Relaxed point defects in SnGeO4 (P21/c)

Each is one defect in a periodic cell, named by the atoms that it adds and removes. Nearby atoms may have rearranged, and its site needn't be the most stable one. Unless it was free, the lattice is the bulk crystal's, which may come from another functional.

One O vacancy (Ge16O63Sn16, charge +2), loosely relaxed in r2SCAN:
95
Lattice="10.9105 0 0.068 -4.2005 0 10.0982 3.355 -9.2391 5.0831" pbc="T T T"
O 1.675 -0.876 0.907
O 7.081 -0.946 0.912
Ge 12.574 -4.618 2.622
Sn 9.792 -2.37 2.607
Sn 4.404 -2.303 2.551
Ge 7.131 -0.008 2.584
Ge 1.513 -0.199 2.677
O 3.23 -0.699 3.139
O 3.223 -5.412 3.212
O 6.004 -5.924 3.3
O 8.647 -5.439 3.267
O 8.682 -0.805 3.254
O 0.491 -1.437 3.438
O 6.016 -1.347 3.432
O 11.472 -5.972 3.476
O 1.716 -3.67 4.229
O 7.171 -3.691 4.244
O 4.556 -7.699 4.41
O 4.521 -3.105 4.418
O 9.979 -7.719 4.463
O 9.967 -3.133 4.485
Ge 6.102 -6.789 4.861
Sn 3.369 -9.228 5.091
Ge 11.539 -6.939 5.136
Sn 3.347 -4.631 5.079
Sn 8.795 -4.632 5.124
Ge 0.605 -2.353 5.112
Ge 6.074 -2.316 5.102
Sn 8.801 -0.01 5.12
O 2.174 -6.144 5.747
O 2.174 -1.51 5.711
O 7.566 -6.229 5.806
O 7.63 -1.539 5.776
O 5.007 -5.654 5.943
O -0.49 -0.98 5.924
O 10.388 -5.61 6.024
O 4.974 -0.966 5.951
O 11.592 -7.895 6.815
O 0.694 -3.265 6.752
O 6.146 -3.3 6.767
O 3.504 -3.838 6.932
O 3.586 -8.387 6.951
O 8.886 -8.439 6.984
O 8.907 -3.879 7.014
Sn 2.301 -6.923 7.617
Ge -0.385 -4.579 7.595
Ge 5.041 -4.63 7.628
Sn 2.338 -2.288 7.587
Ge -0.432 -0.011 7.578
Ge 5.031 -0.005 7.628
Sn 7.977 -6.794 7.679
Sn 7.755 -2.311 7.652
O 6.585 -5.482 8.296
O 1.156 -5.384 8.258
O 1.124 -0.778 8.254
O 6.592 -0.779 8.305
O 3.936 -5.967 8.471
O -1.533 -1.344 8.455
O 3.944 -1.338 8.476
O 9.485 -5.916 8.586
O 5.096 -8.283 9.242
O 10.538 -8.283 9.331
O 5.117 -3.663 9.283
O -0.351 -3.635 9.263
O 2.447 -7.745 9.465
O 7.907 -7.688 9.489
O 2.454 -3.079 9.453
O 7.884 -3.082 9.534
Sn 6.732 -9.22 10.146
Ge 3.971 -6.914 10.149
Sn 1.268 -4.598 10.12
Ge -1.455 -2.309 10.116
Ge 4.001 -2.293 10.13
Sn 1.271 -0.011 10.119
Ge 9.455 -6.929 10.22
Sn 6.716 -4.627 10.172
O 5.538 -6.155 10.815
O 0.093 -6.134 10.787
O 0.087 -1.51 10.784
O 5.548 -1.514 10.848
O 2.89 -5.559 10.974
O 8.339 -5.575 11.049
O 4.026 -7.889 11.816
O 9.477 -7.903 11.847
O 4.027 -3.277 11.79
O -1.442 -3.236 11.805
O 1.375 -8.449 11.998
O 6.841 -8.449 12.022
O 1.393 -3.795 11.973
O 6.816 -3.841 12.045
Sn 0.157 -6.948 12.625
Ge 2.946 -4.589 12.625
Sn 5.662 -6.935 12.685
O 2.953 -8.264 14.384
O 8.455 -8.275 14.382

One O vacancy (Ge16O63Sn16, charge +1, atomic moments summing to 0.7 μB), loosely relaxed in r2SCAN:
95
Lattice="10.9105 0 0.068 -4.2005 0 10.0982 3.355 -9.2391 5.0831" pbc="T T T"
O 7.097 -0.956 0.902
O 1.681 -0.879 0.899
Ge 12.582 -4.617 2.617
Sn 9.805 -2.359 2.603
Sn 4.411 -2.304 2.551
Ge 7.139 -0.004 2.578
Ge 1.551 -0.163 2.66
O 3.232 -5.403 3.208
O 8.672 -5.414 3.245
O 3.239 -0.726 3.164
O 8.689 -0.8 3.253
O 6.018 -5.944 3.356
O 0.517 -1.419 3.428
O 6.026 -1.35 3.431
O 11.486 -5.973 3.464
O 1.719 -3.672 4.229
O 7.181 -3.669 4.236
O 4.551 -7.697 4.41
O 4.524 -3.1 4.421
O 9.988 -7.715 4.459
O 9.972 -3.118 4.476
Ge 6.116 -6.83 4.952
Sn 3.376 -9.222 5.089
Ge 11.543 -6.931 5.134
Sn 3.355 -4.628 5.079
Sn 8.807 -4.623 5.121
Ge 0.606 -2.354 5.112
Ge 6.081 -2.312 5.101
Sn 8.804 -0.004 5.121
O 2.186 -6.145 5.743
O 2.172 -1.52 5.719
O 7.625 -6.152 5.764
O 7.634 -1.527 5.777
O -0.483 -0.973 5.923
O 4.992 -5.621 5.958
O 10.428 -5.585 5.995
O 4.977 -0.966 5.957
O 11.607 -7.896 6.808
O 0.683 -3.274 6.76
O 6.141 -3.279 6.767
O 3.493 -3.832 6.94
O 8.927 -8.465 6.976
O 3.579 -8.389 6.951
O 8.925 -3.842 6.998
Sn 2.306 -6.923 7.615
Sn 7.774 -6.93 7.647
Ge 5.036 -4.615 7.633
Sn 2.324 -2.3 7.596
Sn 7.757 -2.309 7.649
Ge -0.426 -0.007 7.583
Ge 10.483 -4.625 7.665
O 1.124 -5.411 8.265
O 6.575 -5.421 8.304
O 1.132 -0.784 8.254
O 6.594 -0.78 8.306
O 3.923 -5.956 8.484
O 9.38 -5.978 8.508
O -1.527 -1.346 8.452
O 3.94 -1.341 8.474
O 5.094 -8.283 9.263
O 10.545 -8.281 9.327
O -0.38 -3.67 9.268
O 5.101 -3.647 9.294
O 2.447 -7.744 9.466
O 7.894 -7.716 9.527
O 2.443 -3.089 9.46
O 7.878 -3.067 9.536
Sn 1.26 -4.606 10.121
Ge -1.455 -2.309 10.115
Ge 3.999 -2.293 10.132
Sn 1.277 -0.009 10.122
Sn 6.725 -9.233 10.164
Ge 3.973 -6.913 10.152
Ge 9.441 -6.925 10.183
Sn 6.717 -4.617 10.169
O 0.082 -6.137 10.775
O 5.538 -6.147 10.815
O 0.099 -1.528 10.776
O 5.555 -1.508 10.846
O 2.879 -5.569 10.987
O 8.344 -5.563 11.037
O 4.033 -7.887 11.816
O 9.482 -7.891 11.844
O 4.025 -3.273 11.796
O -1.44 -3.234 11.806
O 6.834 -8.455 12.037
O 1.381 -8.445 11.998
O 1.384 -3.815 11.983
O 6.823 -3.836 12.043
Sn 0.172 -6.938 12.629
Ge 2.94 -4.6 12.644
Ge 8.392 -9.237 12.711
Sn 5.665 -6.929 12.686
O 2.976 -8.278 14.367
O 8.456 -8.276 14.383

One Ge vacancy (Ge15O64Sn16, charge -4), loosely relaxed in r2SCAN:
95
Lattice="10.9105 0 0.068 -4.2005 0 10.0982 3.355 -9.2391 5.0831" pbc="T T T"
Sn 0.118 -0.004 0.085
Sn 5.416 0 0.054
O 1.62 -1.121 0.691
O 7.085 -0.946 0.888
Ge 7.144 -4.575 2.583
Sn 4.368 -2.263 2.568
Sn 9.983 -2.214 2.589
Ge 7.133 0 2.575
O 3.228 -5.436 3.219
O 8.685 -0.775 3.241
O 3.386 -0.74 3.216
O 8.669 -5.423 3.263
O 6.031 -5.955 3.422
O 6.101 -1.392 3.409
O 11.484 -5.981 3.456
O 0.544 -1.383 3.534
O 1.74 -3.701 4.212
O 7.171 -3.665 4.267
O 4.535 -7.679 4.408
O 4.556 -3.135 4.419
O 9.978 -7.733 4.468
O 9.952 -3.14 4.456
Ge 11.55 -6.954 5.137
Ge 6.101 -6.914 5.108
Sn 3.356 -4.619 5.083
Sn 8.811 -4.619 5.117
Ge 0.61 -2.325 5.059
Ge 6.071 -2.285 5.097
O 2.155 -6.103 5.747
O 7.67 -6.099 5.778
O 2.177 -1.559 5.758
O 7.644 -1.506 5.766
O 4.971 -0.954 5.946
O -0.479 -0.946 5.949
O 10.451 -5.574 5.967
O 4.972 -5.538 5.954
O 6.167 -7.857 6.632
O 0.68 -3.283 6.745
O 11.521 -7.847 6.825
O 6.138 -3.257 6.778
O 3.484 -3.803 6.947
O 3.326 -8.498 6.95
O 8.937 -8.463 6.993
O 8.953 -3.816 6.972
Sn 2.344 -6.975 7.598
Sn 7.639 -7.025 7.646
Ge 5.018 -4.621 7.634
Sn 2.302 -2.305 7.614
Sn 7.762 -2.296 7.633
Ge -0.422 0 7.591
Ge 5.033 0 7.624
Ge 10.477 -4.664 7.651
O 1.127 -5.442 8.266
O 6.551 -5.427 8.31
O 1.152 -0.779 8.266
O 6.595 -0.779 8.311
O -1.473 -1.405 8.365
O 9.351 -6.002 8.48
O 3.887 -5.904 8.502
O 3.932 -1.357 8.479
O -0.358 -3.695 9.245
O 10.537 -8.292 9.346
O 5.093 -3.645 9.294
O 7.943 -3.243 9.406
O 5.091 -8.117 9.474
O 7.878 -7.706 9.536
O 2.383 -7.645 9.532
O 2.447 -3.11 9.476
Sn 1.296 -9.238 10.112
Sn 6.593 -9.235 10.081
Sn 1.255 -4.619 10.132
Ge -1.488 -2.325 10.091
Ge 3.999 -6.913 10.173
Ge 9.427 -6.937 10.161
Sn 6.711 -4.619 10.166
Ge 3.994 -2.301 10.171
O 0.128 -1.594 10.732
O 0.064 -6.129 10.788
O 5.543 -1.532 10.797
O 5.478 -5.995 10.927
O 8.329 -5.594 11.039
O 2.868 -5.544 11.019
O -1.376 -3.334 11.762
O 9.489 -7.881 11.853
O 3.983 -7.833 11.898
O 4.07 -3.236 11.852
O 1.36 -8.459 11.999
O 6.826 -8.46 12.022
O 1.383 -3.797 11.997
O 6.87 -3.812 12.023
Ge -2.506 -4.617 12.63
Sn 0.208 -6.934 12.65
Sn 5.66 -6.943 12.699
O 2.989 -8.293 14.315
O 8.45 -8.285 14.386

One Ge vacancy (Ge15O64Sn16, charge -3, atomic moments summing to 0.8 μB), loosely relaxed in r2SCAN:
95
Lattice="10.9105 0 0.068 -4.2005 0 10.0982 3.355 -9.2391 5.0831" pbc="T T T"
Sn 5.433 -0.006 0.045
O 1.628 -1.103 0.711
O 7.09 -0.949 0.892
Ge 7.144 -4.576 2.582
Sn 4.373 -2.27 2.566
Sn 9.963 -2.228 2.594
Ge 7.133 0 2.575
O 3.227 -5.429 3.218
O 8.689 -0.775 3.248
O 3.358 -0.746 3.208
O 8.671 -5.421 3.26
O 6.029 -5.955 3.417
O 6.088 -1.383 3.412
O 11.484 -5.98 3.455
O 0.572 -1.385 3.521
O 1.735 -3.693 4.211
O 7.174 -3.664 4.265
O 4.537 -7.685 4.408
O 4.551 -3.131 4.42
O 9.983 -7.732 4.465
O 9.957 -3.131 4.458
Sn 3.262 -0.01 5.009
Ge 6.102 -6.907 5.092
Ge 11.55 -6.949 5.136
Sn 3.356 -4.619 5.083
Sn 8.811 -4.619 5.117
Ge 0.61 -2.332 5.074
Ge 6.071 -2.29 5.098
Sn 3.449 -9.229 5.157
O 2.16 -6.108 5.746
O 7.665 -6.107 5.776
O 2.174 -1.554 5.757
O 7.638 -1.507 5.768
O 4.972 -0.957 5.948
O -0.482 -0.948 5.939
O 10.448 -5.575 5.969
O 4.976 -5.546 5.955
O 6.138 -7.856 6.645
O 0.682 -3.284 6.748
O 11.534 -7.856 6.822
O 6.137 -3.259 6.779
O 3.485 -3.81 6.948
O 3.355 -8.492 6.958
O 8.933 -8.463 6.986
O 8.95 -3.817 6.974
Sn 2.339 -6.968 7.6
Sn 7.659 -7.011 7.64
Ge 5.022 -4.619 7.634
Sn 2.307 -2.308 7.616
Sn 7.76 -2.297 7.635
Ge -0.422 0 7.59
Ge 5.033 0 7.624
Ge 10.478 -4.662 7.652
O 1.126 -5.442 8.267
O 6.556 -5.429 8.307
O 1.148 -0.783 8.262
O 6.596 -0.777 8.313
O -1.48 -1.395 8.378
O 9.351 -6 8.483
O 3.894 -5.914 8.502
O 3.934 -1.356 8.482
O -0.359 -3.694 9.246
O 10.532 -8.29 9.342
O 5.095 -3.647 9.296
O 7.932 -3.21 9.429
O 5.085 -8.134 9.456
O 2.39 -7.659 9.525
O 7.87 -7.711 9.528
O 2.448 -3.108 9.478
Sn 1.278 -9.232 10.121
Sn 1.255 -4.619 10.132
Ge -1.471 -2.332 10.086
Ge 3.982 -6.907 10.178
Ge 9.424 -6.936 10.162
Sn 6.711 -4.619 10.166
Ge 3.998 -2.303 10.17
O 0.121 -1.58 10.739
O 0.063 -6.131 10.786
O 5.551 -1.528 10.804
O 5.489 -6.027 10.903
O 8.326 -5.592 11.036
O 2.869 -5.545 11.019
O 9.488 -7.882 11.85
O -1.384 -3.325 11.762
O 4.07 -3.239 11.849
O 3.99 -7.844 11.886
O 1.363 -8.456 12.002
O 6.825 -8.461 12.019
O 1.384 -3.797 11.996
O 6.865 -3.81 12.026
Sn 0.204 -6.931 12.648
Ge -2.511 -4.62 12.631
Sn 5.661 -6.942 12.697
O 2.993 -8.29 14.325
O 8.449 -8.282 14.384

One Sn vacancy (Ge16O64Sn15, charge -4), loosely relaxed in r2SCAN:
95
Lattice="10.9105 0 0.068 -4.2005 0 10.0982 3.355 -9.2391 5.0831" pbc="T T T"
O 1.705 -1.072 0.927
O 7.058 -0.949 0.916
Ge 1.659 -0.019 2.394
Ge 1.678 -4.621 2.541
Sn 9.944 -2.18 2.481
Ge 7.133 -4.621 2.576
Sn 4.406 -2.311 2.558
O 3.201 -5.441 3.227
O 3.243 -0.783 3.214
O 8.673 -5.425 3.269
O 8.678 -0.774 3.251
O 6.033 -5.963 3.388
O 0.609 -1.355 3.423
O 6.033 -1.355 3.425
O 11.423 -5.896 3.459
O 1.747 -3.657 4.215
O 7.159 -3.666 4.266
O 4.532 -3.125 4.416
O 9.985 -3.075 4.396
O 4.541 -7.687 4.511
O 9.924 -7.681 4.476
Ge 0.623 -2.316 5.046
Sn -2.1 -0.002 5.049
Ge 11.562 -6.969 5.1
Ge 6.057 -6.943 5.079
Sn 3.361 -4.65 5.081
Sn 8.81 -4.57 5.119
Ge 6.069 -2.297 5.119
Sn 3.356 -0.002 5.083
O 2.172 -1.528 5.748
O 2.121 -6.073 5.767
O 7.622 -6.117 5.765
O 7.659 -1.545 5.751
O -0.467 -0.957 5.912
O 4.962 -0.975 5.938
O 10.409 -5.562 5.986
O 4.988 -5.544 5.972
O 0.682 -3.271 6.734
O 6.168 -7.878 6.761
O 11.538 -7.856 6.821
O 6.139 -3.271 6.779
O 3.482 -3.818 6.939
O 3.473 -8.52 7.001
O 8.921 -8.451 6.991
O 8.929 -3.781 6.992
Sn 2.362 -7.023 7.545
Sn 7.76 -6.919 7.63
Ge -0.422 -4.621 7.591
Ge 5.033 -4.621 7.624
Sn 2.307 -2.323 7.619
Ge -0.428 -0.017 7.598
Ge 10.493 -9.227 7.651
Sn 7.705 -2.22 7.704
O 6.592 -0.724 8.249
O 1.137 -5.462 8.257
O 6.584 -5.424 8.309
O 1.145 -0.792 8.257
O -1.472 -1.387 8.428
O 3.928 -5.971 8.47
O 9.384 -5.971 8.514
O 3.897 -1.364 8.488
O 5.104 -8.268 9.311
O 10.533 -8.285 9.337
O -0.343 -3.681 9.263
O 5.078 -3.698 9.276
O 2.407 -7.697 9.499
O 7.893 -7.715 9.5
O 7.945 -3.17 9.481
O 2.444 -3.126 9.484
Ge 3.998 -6.945 10.13
Sn 1.257 -4.673 10.129
Ge -1.496 -2.274 10.149
Sn 1.255 -0.002 10.132
Ge 9.442 -6.926 10.202
Sn 6.706 -4.592 10.168
Ge 4.009 -2.3 10.17
O 5.525 -1.555 10.738
O 5.535 -6.117 10.833
O 0.142 -1.562 10.773
O 0.08 -6.168 10.852
O 2.907 -5.576 10.983
O 8.319 -5.585 11.034
O 4.032 -7.888 11.824
O 9.458 -7.888 11.825
O -1.357 -3.347 11.79
O 4.033 -3.28 11.861
O 1.387 -8.468 11.997
O 6.823 -8.459 12.034
O 1.393 -3.819 11.98
O 6.866 -3.802 12.022
Sn 5.66 -6.932 12.69
Sn 0.122 -7.063 12.768
Ge 8.406 -9.224 12.855
O 3.007 -8.294 14.333
O 8.361 -8.17 14.322

One Sn vacancy (Ge16O64Sn15, charge -3, atomic moments summing to 0.8 μB), loosely relaxed in r2SCAN:
95
Lattice="10.9105 0 0.068 -4.2005 0 10.0982 3.355 -9.2391 5.0831" pbc="T T T"
Sn 5.456 -0.002 0.034
O 1.69 -1.088 0.945
O 7.055 -0.954 0.917
Ge 1.677 -4.621 2.541
Sn 9.932 -2.191 2.483
Ge 7.133 -4.622 2.576
Sn 4.415 -2.308 2.558
O 3.209 -5.429 3.222
O 3.243 -0.784 3.212
O 8.675 -5.423 3.271
O 8.678 -0.776 3.252
O 6.031 -5.963 3.393
O 6.033 -1.35 3.431
O 0.608 -1.349 3.41
O 11.441 -5.922 3.459
O 1.74 -3.658 4.211
O 7.16 -3.663 4.264
O 4.529 -3.115 4.418
O 9.985 -3.073 4.398
O 4.55 -7.715 4.51
O 9.937 -7.69 4.474
Ge 0.621 -2.315 5.049
Sn -2.1 -0.002 5.049
Ge 6.062 -6.938 5.079
Ge 11.54 -6.946 5.123
Sn 3.359 -4.639 5.081
Sn 8.803 -4.567 5.121
Ge 6.071 -2.3 5.119
Sn 3.356 -0.002 5.083
O 2.173 -1.528 5.745
O 2.125 -6.078 5.76
O 7.623 -6.119 5.768
O 7.65 -1.536 5.764
O -0.469 -0.959 5.912
O 4.963 -0.974 5.943
O 10.407 -5.561 5.983
O 4.984 -5.549 5.967
O 0.681 -3.273 6.734
O 6.167 -7.887 6.76
O 11.55 -7.863 6.813
O 6.136 -3.27 6.781
O 3.482 -3.819 6.942
O 3.478 -8.524 6.976
O 8.925 -8.449 6.991
O 8.932 -3.782 6.994
Ge 5.022 -9.237 7.518
Sn 2.363 -7.012 7.544
Sn 7.762 -6.921 7.633
Ge -0.422 -4.621 7.591
Ge 5.033 -4.622 7.624
Sn 2.305 -2.322 7.617
Ge -0.425 -0.012 7.596
Ge 10.491 -9.231 7.653
Sn 7.703 -2.23 7.704
Ge 5.044 -0.004 7.733
O 1.135 -5.461 8.256
O 6.584 -5.425 8.307
O 1.141 -0.794 8.259
O 6.588 -0.72 8.268
O -1.484 -1.379 8.435
O 3.93 -5.974 8.468
O 9.386 -5.969 8.515
O 3.9 -1.357 8.489
O 5.103 -8.269 9.307
O 10.535 -8.283 9.337
O -0.34 -3.682 9.266
O 5.082 -3.695 9.282
O 2.417 -7.707 9.484
O 7.893 -7.715 9.505
O 7.941 -3.165 9.488
O 2.443 -3.125 9.482
Ge 3.996 -6.943 10.131
Sn 1.264 -4.676 10.129
Ge -1.472 -2.297 10.123
Ge 9.446 -6.927 10.2
Sn 6.707 -4.604 10.168
Ge 4.004 -2.305 10.171
O 5.515 -1.531 10.74
O 5.537 -6.128 10.831
O 0.128 -1.553 10.775
O 0.081 -6.17 10.852
O 2.907 -5.58 10.986
O 8.327 -5.584 11.038
O 4.033 -7.892 11.819
O 9.458 -7.893 11.837
O -1.379 -3.315 11.789
O 4.034 -3.281 11.856
O 1.388 -8.467 11.997
O 6.822 -8.459 12.036
O 1.39 -3.821 11.979
O 6.856 -3.813 12.026
Sn 5.652 -6.934 12.691
Sn 0.133 -7.052 12.767
O 3.011 -8.289 14.332
O 8.37 -8.151 14.299

One interstitial O atom (Ge16O65Sn16, charge -2), loosely relaxed in r2SCAN:
97
Lattice="10.9105 0 0.068 -4.2005 0 10.0982 3.355 -9.2391 5.0831" pbc="T T T"
O 1.619 -0.976 0.887
O 7.093 -0.944 0.89
Sn 4.447 -2.35 2.517
Ge 1.678 -4.599 2.573
Sn 9.833 -2.294 2.587
Ge 1.676 -0.003 2.564
O 8.714 -5.456 3.231
O 3.215 -0.882 3.206
O 3.216 -5.339 3.296
O 8.66 -0.782 3.263
O 6.064 -5.951 3.426
O 0.503 -1.301 3.386
O 6.036 -1.342 3.39
O 11.488 -5.972 3.46
O 7.294 -3.652 4.203
O 1.687 -3.576 4.191
O 4.835 -3.373 4.198
O 4.551 -7.704 4.424
O 9.979 -3.115 4.438
O 10.017 -7.734 4.458
Ge 6.083 -6.902 5.113
Ge 11.575 -6.924 5.134
Sn 8.831 -4.654 5.1
Ge 6.097 -2.321 5.078
Ge 0.536 -2.239 5.086
Sn 3.366 -0.254 5.131
Sn 3.333 -4.377 5.183
O 2.191 -6.094 5.708
O 7.662 -1.582 5.746
O 7.64 -6.144 5.805
O 3.477 -2.348 5.794
O 1.62 -1.014 5.861
O 5.262 -0.757 5.871
O 4.978 -5.565 5.956
O 10.437 -5.592 5.989
O -0.729 -1.037 6.004
O 0.692 -3.282 6.713
O 6.145 -7.91 6.768
O 11.629 -7.879 6.804
O 6.087 -3.259 6.779
O 3.499 -8.431 6.93
O 8.951 -8.433 6.966
O 8.94 -3.84 6.97
O 3.303 -4.209 7.241
Sn 2.37 -2.275 7.481
Ge 10.499 -9.222 7.642
Sn 2.373 -6.874 7.577
Sn 7.764 -2.325 7.622
Ge -0.447 -0.013 7.595
Sn 7.734 -6.973 7.689
Ge 5.023 -4.675 7.653
Ge 10.486 -4.622 7.654
O 1.083 -5.48 8.274
O 6.608 -5.4 8.308
O 1.093 -0.832 8.302
O 6.631 -0.778 8.294
O 4.028 -6.107 8.519
O 9.353 -5.97 8.522
O -1.563 -1.341 8.481
O 3.989 -1.347 8.459
O -0.363 -3.664 9.244
O 5.182 -8.291 9.267
O 10.522 -8.253 9.326
O 5.086 -3.684 9.315
O 2.447 -7.767 9.45
O 2.415 -3.031 9.434
O 7.866 -7.773 9.543
O 7.884 -3.118 9.5
Ge 4.02 -7.021 10.146
Sn 1.307 -4.617 10.077
Ge -1.475 -2.321 10.113
Ge 3.984 -2.301 10.113
Sn 1.256 -0.005 10.12
Sn 12.094 -9.193 10.226
Ge 9.408 -6.926 10.201
Sn 6.701 -4.628 10.188
O 5.549 -6.168 10.836
O 0.067 -6.093 10.79
O 0.071 -1.514 10.787
O 5.536 -1.506 10.811
O 2.91 -5.601 10.97
O 8.32 -5.571 11.054
O 4.015 -7.895 11.839
O -1.403 -3.289 11.764
O 4.054 -3.274 11.79
O 9.497 -7.799 11.909
O 1.447 -3.825 11.912
O 6.862 -8.508 12.026
O 1.357 -8.378 12.023
O 6.84 -3.804 12.036
Ge 2.968 -4.634 12.649
Ge 8.446 -9.219 12.691
Sn 5.694 -6.983 12.676
Sn 0.198 -6.827 12.685
O 2.986 -8.269 14.351
O 8.471 -8.279 14.38
Sn -0.815 -9.233 15.176

One interstitial O atom (Ge16O65Sn16, charge -1, atomic moments summing to 0.9 μB), loosely relaxed in r2SCAN:
97
Lattice="10.9105 0 0.068 -4.2005 0 10.0982 3.355 -9.2391 5.0831" pbc="T T T"
O 1.626 -0.973 0.883
O 7.097 -0.948 0.889
Sn 4.434 -2.347 2.542
Ge 1.676 -4.614 2.557
Sn 9.84 -2.299 2.581
Ge 1.682 -0.004 2.554
O 8.707 -5.45 3.236
O 3.224 -0.854 3.212
O 3.222 -5.356 3.273
O 8.672 -0.784 3.26
O 6.056 -5.959 3.432
O 6.046 -1.359 3.396
O 0.522 -1.324 3.382
O 11.492 -5.986 3.455
O 7.267 -3.661 4.218
O 1.68 -3.618 4.2
O 4.749 -3.292 4.308
O 4.547 -7.714 4.425
O 9.962 -3.117 4.435
O 10.007 -7.736 4.461
Ge 6.08 -6.912 5.112
Ge 11.567 -6.936 5.13
Sn 8.829 -4.656 5.105
Ge 0.535 -2.282 5.064
Ge 6.137 -2.316 5.073
Sn 3.392 -0.125 5.095
Sn 3.314 -4.471 5.153
O 2.191 -6.119 5.722
O 3.255 -2.197 5.719
O 7.642 -6.146 5.796
O 7.682 -1.572 5.759
O 1.636 -1.028 5.825
O 5.22 -0.808 5.882
O 4.978 -5.58 5.958
O 10.449 -5.587 5.985
O -0.669 -1.016 5.984
O 0.709 -3.272 6.709
O 6.153 -7.906 6.767
O 11.618 -7.884 6.805
O 6.103 -3.259 6.776
O 3.498 -8.442 6.935
O 8.95 -8.445 6.979
O 8.952 -3.839 6.972
O 3.383 -4.081 7.152
Ge 10.503 -9.233 7.643
Sn 2.35 -6.907 7.591
Ge 5.043 -4.669 7.641
Ge -0.415 -4.626 7.589
Sn 2.345 -2.282 7.551
Sn 7.767 -2.332 7.635
Ge -0.451 -0.01 7.604
Sn 7.753 -6.957 7.67
O 1.118 -5.445 8.265
O 6.613 -5.407 8.307
O 1.102 -0.826 8.299
O 6.626 -0.786 8.294
O 3.987 -6.055 8.509
O 9.378 -5.974 8.516
O 3.983 -1.363 8.454
O -1.551 -1.348 8.474
O -0.355 -3.663 9.248
O 5.165 -8.267 9.258
O 10.528 -8.267 9.33
O 5.094 -3.684 9.309
O 2.448 -7.756 9.459
O 7.88 -7.742 9.532
O 2.425 -3.06 9.458
O 7.892 -3.12 9.508
Ge 4.012 -6.988 10.145
Sn 1.293 -4.62 10.101
Ge -1.469 -2.32 10.119
Ge 3.991 -2.311 10.122
Sn -4.172 0 10.092
Sn 1.253 -0.008 10.132
Sn 12.115 -9.202 10.222
Ge 9.43 -6.922 10.195
Sn 6.705 -4.629 10.184
O 5.551 -6.166 10.834
O 0.078 -6.109 10.791
O 0.08 -1.525 10.797
O 5.54 -1.514 10.809
O 2.903 -5.598 10.985
O 8.332 -5.572 11.045
O 4.029 -7.911 11.824
O -1.407 -3.284 11.779
O 4.048 -3.275 11.799
O 9.5 -7.819 11.895
O 6.858 -8.504 12.029
O 1.364 -8.394 12.019
O 1.422 -3.838 11.955
O 6.837 -3.819 12.037
Ge 8.443 -9.231 12.691
Sn 5.683 -6.978 12.682
Sn 0.203 -6.855 12.683
Ge 2.961 -4.637 12.658
O 2.99 -8.275 14.35
O 8.464 -8.289 14.379

One interstitial Ge atom (Ge17O64Sn16, charge +2), loosely relaxed in r2SCAN:
97
Lattice="10.9105 0 0.068 -4.2005 0 10.0982 3.355 -9.2391 5.0831" pbc="T T T"
Sn 5.443 -0.004 0.046
O 7.061 -0.952 0.918
O 1.628 -0.933 0.865
Sn 4.404 -2.297 2.548
Sn 9.899 -2.154 2.533
O 8.655 -5.498 3.096
O 3.182 -5.391 3.228
O 3.259 -0.752 3.194
O 8.646 -0.777 3.277
O 6.016 -5.968 3.428
O 0.647 -1.289 3.368
O 5.98 -1.282 3.423
O 11.366 -5.921 3.531
O 6.989 -3.613 4.162
O 1.596 -3.708 4.257
O 4.5 -7.711 4.411
O 4.438 -3.031 4.438
O 9.988 -2.803 4.449
O 9.993 -7.718 4.473
Sn 9.956 -4.773 4.502
Ge 6.02 -2.197 5.047
Sn 3.375 -9.221 5.088
Ge 6.029 -6.958 5.094
Sn 3.312 -4.601 5.1
Ge 0.647 -2.144 5.085
Ge 11.596 -7.092 5.21
Ge 7.817 -4.349 5.649
O 2.227 -6.205 5.734
O 7.52 -6.128 5.831
O 2.212 -1.504 5.756
O 7.614 -1.516 5.78
O -0.484 -0.899 5.948
O 4.947 -5.572 5.951
O 4.971 -0.978 5.984
O 10.606 -5.695 6.147
O 6.352 -3.435 6.618
O 0.642 -3.228 6.739
O 11.64 -7.975 6.834
O 6.112 -7.882 6.776
O 3.467 -8.447 6.956
O 8.948 -8.402 6.971
O 3.524 -3.787 6.954
O 8.885 -3.818 7.151
Ge 5.049 -9.202 7.616
Sn 2.291 -6.929 7.63
Sn 2.28 -2.31 7.629
Ge 5.025 -0.005 7.628
Ge 10.469 -9.226 7.673
Sn 7.734 -6.962 7.69
Ge 4.983 -4.701 7.659
Ge -0.439 -4.615 7.652
Sn 7.793 -2.215 7.701
O 1.139 -5.387 8.284
O 6.57 -5.417 8.314
O 6.557 -0.788 8.307
O 1.134 -0.745 8.258
O 3.91 -5.986 8.482
O 9.363 -5.973 8.54
O -1.511 -1.315 8.48
O 3.909 -1.335 8.483
O 5.091 -8.266 9.301
O 10.524 -8.265 9.344
O -0.389 -3.651 9.3
O 5.089 -3.644 9.254
O 2.419 -7.717 9.484
O 7.886 -7.718 9.547
O 2.419 -3.091 9.484
O 7.841 -3.05 9.567
Sn 6.715 -9.238 10.141
Ge 3.972 -6.931 10.141
Sn 1.244 -4.609 10.14
Ge -1.485 -2.289 10.13
Ge 3.958 -2.3 10.149
Sn 12.139 -9.212 10.22
Ge 9.433 -6.92 10.198
Sn 6.674 -4.603 10.189
O 5.542 -6.172 10.805
O 0.055 -6.116 10.801
O 0.07 -1.514 10.79
O 5.522 -1.483 10.769
O 2.871 -5.566 10.973
O 8.306 -5.549 11.066
O 3.982 -7.911 11.786
O -1.443 -3.22 11.809
O 4.062 -3.24 11.822
O 9.469 -7.874 11.871
O 1.336 -8.453 12.029
O 6.849 -8.47 12.017
O 1.366 -3.821 11.994
O 6.776 -3.833 12.111
Sn 5.596 -7.071 12.636
Ge 2.932 -4.622 12.626
Ge -2.483 -4.547 12.59
Ge 2.909 -9.21 12.696
Sn 0.188 -6.898 12.655
O 8.448 -8.284 14.362
O 2.987 -8.25 14.357
